Relaxed structures from a DFT study of interstitial H in amorphous In-Ga-Zn oxide (In:Ga:Zn = 2:1:1)

They can include metastable forms and reference structures, such as a clean host or a free molecule. Learned potentials proposed many of the starting structures, and made any amorphous part.

A periodic cell (Ga18HIn36O99Zn18, charge +1), relaxed in HSE06:
172
Lattice="13.1901 0 0 0 13.1901 0 0 0 13.1901" pbc="T T T"
O 2.074 1.332 0.101
O 6.476 4.061 0.053
O 13.054 12.952 0.066
In 7.02 2.062 0.223
O 4.329 6.468 0.259
O 10.898 1.528 0.393
O 2.845 4.253 0.429
O 1.245 10.358 0.357
Ga 9.302 4.863 0.539
In 9.632 9.643 0.583
O 11.127 4.921 0.692
In 5.652 11.478 0.682
Zn 4.732 4.486 0.783
O 4.857 2.216 0.992
Zn 7.111 7.282 1.029
O 11.653 9.062 1.047
O 0.139 3.244 1.138
O 4.159 10.086 1.142
Ga 1.967 2.88 1.16
O 8.661 3.208 1.245
O 1.986 7.105 1.457
In 3.861 8.095 1.596
Zn 12.37 1.603 1.657
In 0.593 11.873 1.726
O 8.271 5.808 1.867
O 8.496 8.559 1.918
Zn 9.768 1.776 2.007
O 7.182 11.311 2.145
O 4.492 12.833 2.064
O 7.179 1.082 2.15
Ga 5.338 1.222 2.45
O 5.822 7.896 2.503
In 11.94 4.597 2.58
In 7.47 4.036 2.811
O 9.78 13.16 2.768
O 13.154 0.394 2.926
O 2.495 2.482 2.859
O 5.511 4.651 2.852
Ga 11.969 9.175 2.914
Zn 6.944 9.525 2.873
O 12.246 10.983 2.893
Ga 8.006 12.765 2.913
O 11.171 2.729 3.035
O 2.009 11.344 3.061
In 9.113 7.057 3.399
In 1.654 6.751 3.466
Ga 3.599 12.09 3.482
O 0.481 5.002 3.625
O 3.101 8.302 3.552
O 10.787 5.912 3.732
O 13.131 8.02 3.713
Zn 1.394 1.346 3.989
In 3.816 3.602 3.992
In 5.278 6.517 3.976
O 10.474 8.639 4.002
In 11.457 12.647 3.986
O 5.216 1.999 4.054
O 8.289 2.963 4.333
O 3.391 5.608 4.262
O 4.715 10.846 4.276
O 7.41 6.625 4.736
O 7.425 9.817 4.724
O 7.573 12.967 4.715
O 2.763 0.037 4.768
Zn 10.235 2.773 4.779
Ga 3.714 9.366 4.877
Zn 1.319 11.667 4.862
Zn 9.348 9.767 5.136
In 11.876 7.167 5.17
In 6.775 1.895 5.41
O 10.359 11.351 5.352
O 10.707 0.939 5.462
O 0.651 2.208 5.526
O 4.802 7.926 5.547
In 0.323 4.208 5.556
In 6.238 11.485 5.623
O 2.354 10.261 5.74
O 12.926 12.318 5.67
O 3.285 2.943 5.927
O 11.504 3.734 5.952
O 0.308 6.172 6.223
In 6.917 8.426 6.227
O 6.072 3.803 6.27
In 9.201 12.922 6.251
O 5.409 0.144 6.446
Zn 12.444 1.203 6.379
Zn 7.368 5.321 6.389
In 3.43 0.882 6.611
O 10.525 6.527 6.621
O 12.145 8.787 6.774
In 11.909 10.877 6.822
O 8.849 4.261 7.002
O 8.853 9.079 6.965
O 5.568 9.978 6.975
O 7.883 1.287 7.101
Ga 4.439 3.733 7.125
Ga 10.603 4.793 7.122
O 7.719 11.741 7.243
In 4.231 7.222 7.439
O 6.501 6.802 7.459
Zn 0.513 7.627 7.511
In 2.13 10.529 7.714
Zn 10.272 7.975 7.78
O 2.345 8.259 7.776
O 3.901 5.254 7.988
O 10.411 11.977 7.997
O 2.495 12.73 7.976
O 4.41 2.186 8.174
O 12.714 1.181 8.276
In 6.541 13.167 8.257
In 8.345 2.836 8.388
O 0.154 10.967 8.42
In 8.767 10.471 8.607
O 11.242 4.444 8.839
Zn 0.659 12.983 8.837
O 9.98 1.725 8.999
In 5.296 10.064 9.03
Zn 7.099 7.259 9.276
O 4.601 8.151 9.253
O 10.569 9.326 9.307
O 9.061 6.997 9.44
Ga 10.053 13.145 9.375
In 11.902 2.562 9.536
O 3.051 10.402 9.543
O 5.312 12.067 9.46
O 0.387 7.945 9.576
O 7.243 9.335 9.591
O 6.724 1.617 9.66
Zn 12.528 9.722 9.727
O 8.093 4.183 9.843
Ga 4.883 2.246 9.92
Zn 4.214 5.336 9.906
O 8.493 12.251 9.894
In 2.565 8.324 10.022
In 3.321 12.419 10.169
In 9.878 5.163 10.342
H 7.273 1.485 10.465
O 5.895 6.413 10.611
Ga 10.027 8.087 10.606
O 5.07 3.826 10.692
O 1.299 12.861 10.658
O 3.868 1.128 10.867
O 10.958 0.25 10.964
O 3.104 6.486 10.977
O 11.231 6.749 10.988
Ga 13.032 6.819 10.991
O 13.15 2.266 11.276
O 10.738 3.359 11.309
In 6.874 4.778 11.382
Zn 7.304 9.161 11.56
O 12.21 10.173 11.619
O 0.489 5.243 11.67
O 8.382 1.344 11.914
Ga 4.795 7.38 11.873
O 3.514 8.88 11.881
In 7.969 12.427 11.927
Ga 0.849 0.824 11.984
Ga 10.182 1.713 11.954
O 9.173 8.792 11.995
O 8.751 5.484 12.141
O 0.706 7.815 12.264
O 3.667 11.928 12.319
In 11.521 11.995 12.319
O 6.888 10.81 12.388
In 12.433 3.848 12.531
O 6.313 8.051 12.711
O 6.152 0.182 12.841
In 4.043 0.765 12.89
In 2.132 6.069 12.863
Ga 2.995 10.325 12.904
Ga 13.076 9.23 12.988
O 9.664 11.586 13.058

A periodic cell (Ga18HIn36O99Zn18, charge +1), relaxed in r2SCAN:
172
Lattice="13.1901 0 0 0 13.1901 0 0 0 13.1901" pbc="T T T"
O 1.951 1.337 0.114
O 12.969 12.923 0.054
In 7.035 2.106 0.164
O 10.996 1.81 0.319
O 4.354 6.501 0.254
O 1.292 10.313 0.325
O 2.847 4.243 0.396
O 10.013 11.45 0.458
Ga 9.379 4.9 0.629
In 5.71 11.565 0.614
O 11.182 4.978 0.745
In 9.814 9.484 0.703
Zn 4.708 4.505 0.848
O 4.794 2.311 1.021
Zn 7.128 7.327 1.049
O 11.836 8.808 1.104
O 4.239 10.105 1.087
Ga 1.936 2.903 1.165
O 8.658 3.241 1.232
O 0.126 3.261 1.184
O 1.958 7.091 1.455
Zn 12.398 1.548 1.629
In 3.839 8.123 1.589
In 0.576 11.829 1.67
Zn 9.815 1.829 1.941
O 8.253 5.806 1.891
O 8.504 8.51 1.975
O 4.47 12.872 1.995
O 7.145 1.102 2.083
O 7.152 11.331 2.126
Ga 5.315 1.262 2.424
O 5.822 7.917 2.482
In 12.018 4.555 2.614
O 9.781 0.072 2.753
In 7.465 4.025 2.832
O 5.499 4.665 2.82
Zn 6.933 9.547 2.836
Ga 8.021 12.797 2.834
O 13.154 0.349 2.902
O 2.472 2.464 2.851
O 12.314 10.902 2.929
O 11.207 2.693 3.043
Ga 12.067 9.089 2.959
O 2.024 11.307 2.997
Ga 3.596 12.098 3.413
In 1.68 6.715 3.49
In 9.12 7.014 3.456
O 3.08 8.324 3.527
O 0.548 4.934 3.702
O 10.795 5.838 3.755
O -0.001 7.958 3.838
In 11.441 12.602 3.929
Zn 1.356 1.33 3.959
O 5.199 2.018 4.045
In 3.794 3.621 3.957
In 5.316 6.523 3.971
O 10.521 8.585 4.013
O 4.719 10.84 4.191
O 3.419 5.638 4.283
O 8.309 2.991 4.367
O 7.564 12.982 4.646
O 2.734 0.024 4.704
O 7.423 9.786 4.693
Zn 10.254 2.723 4.759
O 7.405 6.579 4.772
Ga 3.711 9.387 4.838
Zn 1.287 11.629 4.777
Zn 9.35 9.724 5.088
In 11.862 7.064 5.215
O 10.35 11.312 5.297
O 10.722 0.898 5.429
In 6.773 1.909 5.394
O 4.817 7.967 5.512
In 6.235 11.47 5.528
O 0.642 2.095 5.564
In 0.347 4.116 5.636
O 2.352 10.276 5.697
O 12.929 12.273 5.653
O 3.159 3.009 5.87
O 11.473 3.693 5.965
O 5.999 3.818 6.237
In 6.909 8.427 6.235
In 9.197 12.905 6.203
O 0.273 6.085 6.313
O 5.336 0.124 6.352
Zn 12.43 1.079 6.382
In 3.334 0.895 6.546
Zn 7.346 5.281 6.457
O 10.41 6.461 6.616
O 12.111 8.709 6.796
In 11.905 10.816 6.788
O 8.865 9.036 6.933
O 5.534 10.011 6.992
O 7.897 1.286 7.058
Ga 4.349 3.753 7.068
Ga 10.519 4.718 7.132
O 7.706 11.694 7.133
O 8.752 4.201 7.201
In 4.199 7.255 7.391
O 6.464 6.795 7.472
Zn 0.503 7.573 7.526
In 2.14 10.523 7.684
Zn 10.301 7.944 7.766
O 2.319 8.277 7.752
O 3.833 5.28 7.941
O 10.434 11.937 7.948
O 2.478 12.723 7.984
O 4.265 2.172 8.075
In 6.5 13.141 8.09
O 12.642 1.089 8.284
O 0.15 10.909 8.411
In 8.232 2.709 8.585
In 8.765 10.445 8.552
O 11.249 4.442 8.829
Zn 0.602 12.909 8.843
O 9.964 1.684 9.033
In 5.284 10.069 9.069
O 4.572 8.132 9.243
Zn 7.072 7.316 9.266
O 10.555 9.276 9.285
Ga 10.094 13.091 9.354
In 11.884 2.545 9.521
O 8.995 6.964 9.512
O 0.375 7.88 9.538
O 3.09 10.418 9.527
O 6.655 1.41 9.617
O 7.237 9.338 9.599
O 5.422 12.111 9.6
Zn 12.517 9.654 9.708
O 8.488 12.23 9.731
Ga 4.907 2.062 9.771
H 6.158 3.964 9.833
Zn 4.211 5.431 9.827
O 7.935 4.189 9.985
In 2.528 8.315 10.033
O 5.273 3.812 10.243
In 3.273 12.445 10.168
In 9.867 5.128 10.313
O 5.843 6.421 10.585
Ga 10.009 8.074 10.632
O 1.239 12.806 10.661
O 3.756 1.219 10.836
O 10.956 0.146 10.983
O 3.105 6.456 10.974
O 11.228 6.736 10.965
Ga 13.028 6.752 10.967
O 13.12 2.246 11.249
In 7.111 12.85 11.154
O 10.657 3.316 11.259
In 7.028 5.146 11.616
Zn 7.387 9.356 11.621
O 12.239 10.031 11.611
O 0.426 5.184 11.711
O 3.575 8.913 11.838
Ga 10.136 1.62 11.923
Ga 4.812 7.437 11.88
Ga 0.742 0.774 11.973
O 8.371 1.249 11.997
O 9.229 8.888 12.015
O 0.831 7.791 12.145
O 8.922 5.62 12.228
O 6.805 11.058 12.15
In 11.447 11.83 12.324
O 3.624 11.984 12.291
In 12.328 3.757 12.563
O 6.446 8.013 12.623
O 5.943 0.351 12.757
In 2.103 6.047 12.848
In 3.911 0.86 12.907
Ga 3.042 10.354 12.879
Ga 13.156 9.13 12.987
O 6.398 4.085 13.184

A periodic cell (Ga18HIn36O99Zn18, charge +1), relaxed in HSE06:
172
Lattice="13.1901 0 0 0 13.1901 0 0 0 13.1901" pbc="T T T"
O 13.001 12.903 0.045
O 1.969 1.362 0.092
In 7.027 2.094 0.164
O 10.973 1.758 0.336
O 4.356 6.516 0.254
O 1.296 10.313 0.342
O 2.844 4.26 0.396
O 10.035 11.416 0.471
Ga 9.361 4.885 0.624
In 5.714 11.564 0.621
O 11.165 4.954 0.736
In 9.828 9.46 0.69
Zn 4.712 4.505 0.835
O 4.792 2.292 1.02
Zn 7.12 7.336 1.045
O 11.837 8.816 1.118
O 4.249 10.093 1.063
Ga 1.937 2.915 1.155
O 8.627 3.242 1.238
O 0.125 3.268 1.171
O 1.982 7.09 1.454
In 3.843 8.128 1.595
Zn 12.383 1.581 1.659
In 0.571 11.831 1.683
Zn 9.793 1.819 1.944
O 8.255 5.801 1.892
O 8.515 8.502 1.967
O 4.485 12.861 2.015
O 7.153 1.077 2.067
O 7.146 11.326 2.13
Ga 5.33 1.252 2.417
O 5.816 7.915 2.488
In 11.994 4.575 2.603
O 9.779 0.062 2.777
O 2.463 2.494 2.847
In 7.466 4.037 2.842
O 5.513 4.667 2.817
Zn 6.954 9.54 2.84
Ga 8.022 12.783 2.838
O 13.144 0.352 2.907
O 12.324 10.904 2.944
O 11.185 2.72 3.03
Ga 12.064 9.094 2.97
O 2.025 11.336 3.001
In 9.116 7.017 3.447
Ga 3.599 12.106 3.429
In 1.679 6.721 3.47
O 3.08 8.324 3.528
O 0.508 4.972 3.693
O 10.791 5.863 3.746
O 13.186 7.958 3.838
In 11.444 12.597 3.938
Zn 1.363 1.345 3.965
O 5.23 2.029 4.027
In 3.806 3.612 3.953
In 5.309 6.525 3.965
O 10.514 8.586 4.014
O 3.422 5.628 4.244
O 4.707 10.85 4.223
O 8.296 2.987 4.359
O 7.564 12.969 4.648
O 2.738 0.034 4.717
O 7.426 9.781 4.699
Zn 10.249 2.717 4.758
O 7.398 6.583 4.758
Ga 3.705 9.385 4.842
Zn 1.295 11.629 4.789
Zn 9.357 9.73 5.103
In 11.861 7.071 5.211
O 10.358 11.318 5.312
O 10.722 0.893 5.434
In 6.776 1.914 5.398
O 0.619 2.146 5.538
O 4.805 7.958 5.516
In 6.245 11.465 5.532
In 0.294 4.146 5.613
O 2.354 10.272 5.716
O 12.929 12.273 5.657
O 3.2 2.975 5.855
O 11.447 3.713 5.961
In 6.908 8.424 6.228
In 9.198 12.905 6.195
O 6.003 3.802 6.256
O 0.252 6.09 6.319
O 5.355 0.118 6.363
Zn 12.439 1.099 6.379
Zn 7.333 5.278 6.466
In 3.366 0.879 6.552
O 10.437 6.47 6.63
O 12.113 8.736 6.793
In 11.908 10.838 6.802
O 8.854 9.039 6.941
O 7.904 1.284 7.048
O 5.564 10.006 6.985
Ga 4.346 3.742 7.07
Ga 10.509 4.728 7.142
O 7.72 11.699 7.132
O 8.75 4.202 7.203
In 4.203 7.253 7.39
O 6.466 6.808 7.464
Zn 0.504 7.58 7.534
Zn 10.324 7.976 7.747
In 2.13 10.527 7.693
O 2.326 8.276 7.76
O 3.845 5.282 7.929
O 10.428 11.93 7.965
O 2.491 12.718 7.975
O 4.247 2.168 8.079
In 6.52 13.132 8.091
O 12.663 1.12 8.281
O 0.153 10.916 8.415
In 8.252 2.699 8.571
In 8.759 10.442 8.551
O 11.224 4.415 8.837
Zn 0.627 12.937 8.836
O 9.963 1.667 9.05
In 5.292 10.07 9.047
O 4.585 8.135 9.227
Zn 7.057 7.322 9.27
O 10.543 9.268 9.296
Ga 10.076 13.076 9.371
In 11.874 2.535 9.53
O 8.97 6.939 9.541
O 3.109 10.42 9.509
O 6.661 1.403 9.597
O 0.392 7.891 9.561
O 7.235 9.349 9.6
O 5.428 12.102 9.583
Zn 12.512 9.661 9.725
O 8.471 12.222 9.732
Ga 4.918 2.054 9.757
H 6.157 3.961 9.789
Zn 4.2 5.431 9.828
O 7.945 4.167 9.969
In 2.55 8.313 10.014
O 5.278 3.81 10.198
In 3.287 12.437 10.168
In 9.862 5.115 10.321
O 5.837 6.415 10.603
Ga 9.992 8.053 10.626
O 1.269 12.838 10.649
O 3.791 1.201 10.832
O 11.226 6.726 10.94
O 10.931 0.126 11
O 3.093 6.463 10.97
Ga 13.025 6.757 10.979
In 7.109 12.85 11.159
O 13.101 2.236 11.255
O 10.66 3.307 11.276
In 7.024 5.109 11.58
Zn 7.393 9.374 11.627
O 12.249 10.056 11.628
O 0.426 5.187 11.713
O 3.557 8.912 11.825
Ga 10.13 1.613 11.934
Ga 4.814 7.446 11.888
Ga 0.753 0.777 11.974
O 8.361 1.25 11.998
O 9.232 8.869 12.018
O 8.899 5.587 12.222
O 0.795 7.773 12.186
O 6.814 11.076 12.165
O 3.613 11.984 12.288
In 11.452 11.842 12.351
In 12.338 3.762 12.555
O 6.435 8.038 12.625
O 5.939 0.343 12.758
In 2.104 6.057 12.846
In 3.916 0.856 12.895
Ga 3.038 10.353 12.875
Ga 13.155 9.143 12.999
O 6.371 4.049 13.126

A periodic cell (Ga18HIn36O99Zn18, charge +1), relaxed in r2SCAN:
172
Lattice="13.1901 0 0 0 13.1901 0 0 0 13.1901" pbc="T T T"
O 6.471 4.123 0.047
O 1.954 1.37 0.085
O 12.952 12.968 0.055
In 7.026 2.115 0.239
O 4.368 6.506 0.249
O 10.968 1.877 0.298
O 1.263 10.349 0.301
O 9.961 11.455 0.339
O 2.839 4.286 0.442
In 5.697 11.576 0.579
In 9.792 9.505 0.689
Zn 4.728 4.523 0.804
Ga 9.345 4.871 0.775
O 11.144 5.003 0.761
O 4.779 2.324 1.017
Zn 7.084 7.363 1.024
O 11.813 8.82 1.091
O 4.205 10.152 1.111
Ga 1.926 2.923 1.157
O 0.111 3.276 1.163
O 8.637 3.232 1.371
O 1.959 7.148 1.433
Zn 12.394 1.551 1.588
In 3.858 8.15 1.551
In 0.57 11.844 1.667
O 8.208 5.848 1.879
Zn 9.813 1.805 1.957
O 8.497 8.531 1.974
O 4.448 12.866 1.994
O 7.104 1.075 2.111
O 7.135 11.323 2.106
Ga 5.266 1.258 2.423
O 5.816 7.931 2.492
In 12.014 4.55 2.624
O 9.768 0.042 2.73
O 2.454 2.469 2.845
O 5.461 4.702 2.831
Zn 6.912 9.558 2.836
Ga 8 12.779 2.831
O 13.143 0.359 2.885
In 7.41 4.071 2.911
Ga 12.054 9.103 2.943
O 12.278 10.917 2.888
O 11.218 2.677 3.026
O 2.002 11.291 3.004
Ga 3.59 12.066 3.4
In 1.685 6.736 3.458
In 9.104 7.048 3.454
O 3.142 8.291 3.527
O 0.555 4.952 3.677
O 10.778 5.858 3.731
O 0.004 7.981 3.815
Zn 1.358 1.308 3.943
In 3.769 3.638 3.949
In 11.435 12.605 3.92
O 5.182 2.05 4.03
In 5.257 6.559 3.977
O 10.524 8.6 4.015
O 4.71 10.826 4.209
O 3.377 5.64 4.305
O 8.299 2.978 4.374
O 7.561 12.961 4.645
O 2.737 0.012 4.698
Zn 10.242 2.708 4.73
O 7.414 9.782 4.697
O 7.395 6.57 4.757
Zn 1.3 11.628 4.794
Ga 3.715 9.366 4.859
Zn 9.342 9.738 5.079
In 11.879 7.079 5.195
O 10.35 11.317 5.289
O 10.717 0.899 5.421
In 6.751 1.892 5.371
In 6.227 11.466 5.543
O 0.685 2.085 5.566
In 0.419 4.119 5.611
O 4.813 7.954 5.562
O 12.926 12.275 5.636
O 2.332 10.237 5.7
O 11.529 3.701 5.849
O 3.169 3.037 5.887
O 6.029 3.821 6.232
In 6.915 8.425 6.248
In 9.189 12.9 6.2
O 5.319 0.138 6.321
O 0.289 6.091 6.293
Zn 12.441 1.085 6.353
In 3.318 0.921 6.541
Zn 7.372 5.286 6.45
O 10.439 6.477 6.602
O 12.124 8.715 6.797
In 11.909 10.821 6.781
O 8.871 9.066 6.929
O 7.881 1.275 7.026
Ga 10.579 4.709 7.014
O 5.536 10.008 7.005
Ga 4.388 3.759 7.081
O 8.819 4.191 7.105
O 7.681 11.723 7.159
O 6.501 6.796 7.494
In 4.245 7.237 7.465
Zn 0.529 7.561 7.527
Zn 10.307 7.978 7.743
In 2.16 10.512 7.687
O 2.351 8.262 7.793
O 10.435 11.947 7.929
O 3.872 5.265 7.989
O 2.485 12.719 7.966
In 6.443 0.001 8.082
O 4.329 2.175 8.076
O 12.661 1.084 8.256
O 0.165 10.911 8.399
In 8.232 2.707 8.495
In 8.757 10.474 8.554
O 11.363 4.432 8.705
Zn 0.617 12.907 8.828
O 9.979 1.696 8.98
In 5.312 10.082 9.085
Zn 7.057 7.308 9.323
O 4.626 8.145 9.307
O 10.569 9.328 9.292
Ga 10.102 13.108 9.331
O 9.03 7.045 9.441
In 11.9 2.536 9.489
O 0.363 7.877 9.533
O 3.102 10.42 9.532
O 6.666 1.449 9.613
O 7.266 9.348 9.615
O 5.435 12.118 9.594
Zn 12.539 9.664 9.697
Ga 4.918 2.162 9.81
O 8.101 4.24 9.807
O 8.523 12.244 9.76
Zn 4.178 5.317 9.906
In 9.941 5.221 10.025
In 2.544 8.318 10.052
In 3.277 12.443 10.157
O 5.056 3.771 10.575
Ga 10.024 8.129 10.617
O 5.923 6.399 10.662
O 1.225 12.807 10.659
O 3.764 1.18 10.787
O 11.199 6.726 10.946
O 10.969 0.178 10.962
O 3.106 6.468 10.972
Ga 13.015 6.758 10.963
In 7.119 12.917 11.137
O 13.09 2.264 11.24
O 10.632 3.357 11.202
In 6.807 4.671 11.319
Zn 7.389 9.398 11.631
O 12.214 10.024 11.6
O 0.41 5.195 11.714
Ga 10.142 1.631 11.892
H 9.312 4.187 11.899
Ga 4.85 7.429 11.871
O 3.539 8.901 11.879
Ga 0.742 0.8 11.955
O 8.358 1.356 11.988
O 0.801 7.796 12.144
O 9.173 8.713 12.073
O 6.844 11.119 12.134
O 8.901 5.049 12.17
In 11.469 11.848 12.293
O 3.635 11.994 12.29
In 12.295 3.784 12.553
O 6.345 8.201 12.701
O 5.948 0.381 12.757
In 2.111 6.072 12.843
In 3.916 0.901 12.853
Ga 3.027 10.372 12.878
Ga 13.142 9.141 12.987

A periodic cell (Ga18HIn36O99Zn18, charge +1), relaxed in HSE06:
172
Lattice="13.1901 0 0 0 13.1901 0 0 0 13.1901" pbc="T T T"
O 12.985 12.94 0.046
O 1.969 1.39 0.065
In 7.024 2.101 0.224
O 4.369 6.519 0.249
O 10.964 1.831 0.31
O 1.275 10.341 0.323
O 2.84 4.294 0.423
O 9.995 11.423 0.381
In 5.702 11.576 0.592
In 9.807 9.478 0.684
Zn 4.731 4.521 0.793
Ga 9.334 4.857 0.77
O 11.132 4.983 0.754
O 4.778 2.304 1.01
Zn 7.073 7.364 1.028
Ga 1.933 2.933 1.145
O 11.816 8.829 1.107
O 4.224 10.128 1.08
O 0.116 3.286 1.153
O 8.616 3.228 1.365
O 1.984 7.131 1.437
Zn 12.392 1.584 1.622
In 3.857 8.148 1.564
In 0.57 11.844 1.678
O 8.213 5.834 1.885
Zn 9.803 1.797 1.95
O 8.504 8.517 1.965
O 4.467 12.857 2.015
O 7.117 1.059 2.088
O 7.131 11.323 2.112
Ga 5.288 1.252 2.411
O 5.809 7.927 2.498
In 11.997 4.572 2.612
O 9.769 0.04 2.754
O 2.45 2.5 2.84
O 5.478 4.701 2.829
Zn 6.933 9.551 2.839
Ga 8.004 12.773 2.833
O 13.138 0.361 2.892
In 7.412 4.063 2.908
O 12.298 10.918 2.911
O 11.201 2.707 3.013
Ga 12.053 9.107 2.956
O 2.01 11.326 3.005
In 1.683 6.74 3.447
In 9.101 7.047 3.447
Ga 3.594 12.084 3.422
O 3.127 8.303 3.528
O 0.517 4.989 3.675
O 10.777 5.882 3.722
O -0.001 7.978 3.82
In 3.784 3.629 3.949
In 11.44 12.601 3.928
Zn 1.366 1.332 3.951
O 5.219 2.06 4.008
In 5.262 6.554 3.973
O 10.515 8.601 4.013
O 4.701 10.841 4.237
O 3.387 5.633 4.265
O 8.287 2.982 4.372
O 7.565 12.955 4.646
O 2.74 0.028 4.713
Zn 10.239 2.701 4.726
O 7.392 6.582 4.749
O 7.419 9.78 4.701
Zn 1.306 11.631 4.801
Ga 3.709 9.37 4.859
Zn 9.35 9.743 5.094
In 11.873 7.086 5.193
O 10.357 11.325 5.303
O 10.72 0.894 5.423
In 6.755 1.902 5.38
O 0.65 2.143 5.537
In 6.242 11.465 5.542
In 0.35 4.151 5.592
O 4.8 7.949 5.556
O 12.926 12.276 5.642
O 2.34 10.245 5.716
O 3.21 2.992 5.868
O 11.487 3.724 5.853
O 6.023 3.814 6.237
In 6.911 8.425 6.238
In 9.192 12.903 6.192
O 5.345 0.135 6.333
O 0.261 6.096 6.303
Zn 12.45 1.1 6.352
Zn 7.353 5.285 6.458
In 3.358 0.903 6.55
O 10.454 6.486 6.613
O 12.12 8.741 6.793
In 11.91 10.843 6.794
O 8.857 9.068 6.937
O 7.891 1.28 7.022
Ga 10.555 4.722 7.031
O 5.567 10.007 6.991
Ga 4.381 3.748 7.078
O 8.801 4.204 7.136
O 7.698 11.73 7.153
In 4.239 7.233 7.449
O 6.495 6.81 7.48
Zn 0.522 7.571 7.534
Zn 10.319 8.003 7.73
In 2.146 10.52 7.693
O 2.349 8.263 7.791
O 10.429 11.942 7.945
O 3.867 5.267 7.964
O 2.498 12.718 7.959
O 4.317 2.173 8.078
In 6.47 13.18 8.085
O 12.683 1.118 8.254
O 0.165 10.92 8.402
In 8.25 2.695 8.501
In 8.749 10.472 8.55
O 11.332 4.413 8.719
Zn 0.64 12.936 8.823
O 9.982 1.677 9.002
In 5.316 10.082 9.055
Zn 7.038 7.318 9.318
O 4.629 8.15 9.271
O 10.557 9.317 9.298
Ga 10.086 13.091 9.35
In 11.891 2.531 9.497
O 9.005 7.019 9.47
O 3.117 10.423 9.509
O 6.671 1.438 9.599
O 0.38 7.89 9.558
O 7.259 9.359 9.612
O 5.442 12.105 9.575
Zn 12.534 9.672 9.712
Ga 4.927 2.152 9.797
O 8.121 4.193 9.843
O 8.502 12.235 9.757
Zn 4.145 5.314 9.894
In 9.933 5.211 10.043
In 2.567 8.316 10.026
In 3.292 12.434 10.158
O 5.057 3.774 10.524
Ga 10.008 8.111 10.611
O 1.256 12.837 10.646
O 5.898 6.396 10.653
O 3.8 1.159 10.785
O 11.199 6.723 10.923
O 10.944 0.151 10.981
O 3.086 6.474 10.965
Ga 13.014 6.762 10.974
In 7.114 12.906 11.144
O 13.071 2.249 11.245
O 10.634 3.346 11.224
In 6.786 4.674 11.29
Zn 7.391 9.41 11.634
O 12.231 10.051 11.617
O 0.406 5.193 11.713
Ga 10.141 1.623 11.902
H 9.277 4.183 11.899
Ga 4.848 7.432 11.875
O 3.532 8.901 11.853
Ga 0.75 0.798 11.957
O 8.358 1.334 11.996
O 9.186 8.734 12.064
O 8.887 5.046 12.173
O 0.764 7.773 12.191
O 6.848 11.128 12.154
In 11.468 11.853 12.325
O 3.624 11.991 12.288
In 12.304 3.781 12.548
O 6.36 8.18 12.679
O 5.944 0.372 12.757
In 3.919 0.893 12.843
In 2.109 6.077 12.839
Ga 3.029 10.365 12.872
Ga 13.143 9.152 12.998
O 6.454 4.088 13.186
